Relaxed surfaces of Cd2CaMgTe4 (I-4)

Miller indices refer to the conventional cell with roughly a = 6.7 Å, c = 13.3 Å. A slab's termination, or an adsorbate's site, needn't be the most stable one. Unless it was free, the lattice is the bulk crystal's, which may come from another functional.

A (110) slab (3 Ca, 6 Cd, 3 Mg and 12 Te atoms), relaxed in r2SCAN with the first 8 atoms held:
24
Lattice="8.1613 0 0 -2.7096 7.6984 0 0 0 26.9639" pbc="T T F"
Te -1.256 6.705 12.227
Mg 4.081 0 12.35
Cd -1.355 3.849 12.35
Te 4.146 2.808 12.474
Ca 0 0 14.709
Te -0.002 3.043 14.737
Cd 2.726 3.849 14.709
Te 2.581 6.69 14.68
Te 4.152 2.9 7.346
Te -1.361 6.744 7.524
Cd 3.742 0.305 8.231
Mg 6.475 4.076 8.191
Ca 2.777 3.821 9.906
Cd -2.627 7.64 9.874
Te -0.082 2.804 10.022
Te 2.786 6.853 10.09
Te 4.206 2.834 16.918
Mg -1.33 3.851 17.108
Cd 1.418 7.66 17.123
Te -1.296 6.677 17.216
Cd 7.731 0.311 18.833
Ca 2.519 4.002 19.118
Te -0.265 2.974 19.51
Te 2.582 6.969 19.59

A (100) slab (4 Ca, 8 Cd, 4 Mg and 16 Te atoms), relaxed in r2SCAN:
32
Lattice="6.6703 0 0 0 13.3208 0 0 0 28.2266" pbc="T T F"
Te 5.119 5.297 7.374
Te 1.666 8.771 7.609
Cd 3.03 6.461 8.591
Ca 3.597 10.633 8.889
Mg 6.007 3.898 9.449
Cd 0.546 9.658 9.959
Te 4.866 1.636 10.604
Te 1.612 5.023 10.645
Te 4.798 8.629 10.843
Te 1.837 11.919 10.989
Cd 3.273 3.32 12.219
Cd 6.536 0.341 12.428
Ca 0.008 6.805 12.506
Mg 3.441 10.319 12.702
Te 1.538 1.957 14.043
Te 4.727 5.091 14.049
Te 1.797 8.617 14.184
Te 5.279 11.751 14.178
Mg 6.565 3.659 15.525
Ca 3.327 0.145 15.72
Cd 3.47 7.001 15.799
Cd 0.063 9.981 16.008
Te 1.498 5.259 17.237
Te 5.208 1.968 17.383
Te 5.139 8.296 17.623
Te 1.723 11.683 17.582
Cd 2.79 2.997 18.268
Mg 3.999 10.559 18.778
Ca 6.409 3.972 19.338
Cd 0.305 13.122 19.635
Te 1.669 2.111 20.617
Te 4.886 11.958 20.853

A (102) slab (5 Ca, 10 Cd, 5 Mg and 20 Te atoms), relaxed in r2SCAN with the first 8 atoms held:
40
Lattice="6.6703 0 0 0 18.8525 0 0 0 24.7043" pbc="T T F"
Te 1.735 -0.002 12.223
Cd 3.335 2.346 12.367
Mg 3.335 7.059 12.367
Te 1.601 9.272 12.375
Ca 3.335 11.772 12.367
Te 1.56 14.243 12.386
Cd 3.335 16.485 12.367
Te 1.775 4.722 12.481
Te 1.763 4.74 7.356
Te 1.339 0.166 7.52
Te 1.527 9.403 7.538
Te 1.528 13.952 7.507
Ca 2.961 16.535 8.016
Cd 2.886 7.099 8.246
Mg 2.88 11.69 8.201
Cd 2.846 2.362 8.272
Ca 0.059 4.723 9.896
Cd 0.048 9.448 9.94
Te 5.075 11.794 9.871
Cd 0.081 14.138 9.912
Mg 0.028 18.825 9.957
Te 4.992 2.217 10.062
Te 4.954 7.193 10.099
Te 5.132 16.491 10.112
Te 5.085 7.07 14.596
Te 4.95 2.47 14.709
Te 4.979 16.327 14.672
Cd 0.063 4.734 14.795
Cd 0.081 9.383 14.823
Te 5.129 11.763 14.82
Mg 0.014 14.102 14.78
Ca 0.04 18.832 14.817
Mg 2.877 2.343 16.513
Cd 2.859 11.853 16.459
Cd 2.861 16.454 16.473
Ca 2.965 7.004 16.743
Te 1.485 14.157 17.147
Te 1.492 9.572 17.248
Te 1.387 4.499 17.271
Te 1.771 18.839 17.324

A (103) slab (6 Ca, 12 Cd, 6 Mg and 24 Te atoms), relaxed in r2SCAN with the first 18 atoms held:
48
Lattice="12.4737 0 0 3.567 12.855 0 0 0 26.1086" pbc="T T F"
Ca 10.68 0.498 11.206
Ca 12.463 6.925 11.206
Te 1.012 1.562 11.71
Te 2.795 7.989 11.71
Cd 4.443 5.69 12.13
Cd 6.226 12.117 12.13
Te 5.35 0.177 12.453
Te 7.133 6.604 12.453
Cd 8.896 4.454 13.054
Cd 10.68 10.881 13.054
Te 11.537 5.34 13.633
Te 13.32 11.767 13.633
Mg 13.35 3.218 13.978
Mg 15.133 9.646 13.978
Te 3.429 4.31 14.421
Te 5.213 10.737 14.421
Ca 5.329 1.982 14.902
Ca 7.113 8.41 14.902
Te 8.264 7.03 7.808
Te 6.389 0.075 7.94
Ca 8.781 10.134 8.056
Te 14.453 11.709 8.617
Te 12.501 5.237 8.689
Cd 9.74 5.002 9.03
Cd 11.809 11.323 9.174
Te 4.528 4.107 9.772
Te 6.281 10.44 9.817
Cd 1.845 3.55 9.904
Cd 3.562 9.885 9.866
Mg 6.066 1.787 10.18
Mg 7.709 8.043 10.266
Te 8.742 2.884 10.665
Te 10.488 9.255 10.686
Te 9.975 9.409 15.401
Te 8.184 3.084 15.463
Cd 9.893 0.668 15.969
Cd 12.131 6.444 16.044
Cd 1.885 0.094 16.139
Te 12.387 1.971 16.31
Cd 4.068 6.239 16.299
Te 14.439 8.127 16.268
Mg 9.838 11.765 16.883
Mg 8.541 5.288 17.134
Te 4.268 0.629 17.393
Te 6.385 6.966 17.499
Ca 12.011 9.187 17.826
Te 12.202 12.204 18.154
Te 10.769 6.319 18.398
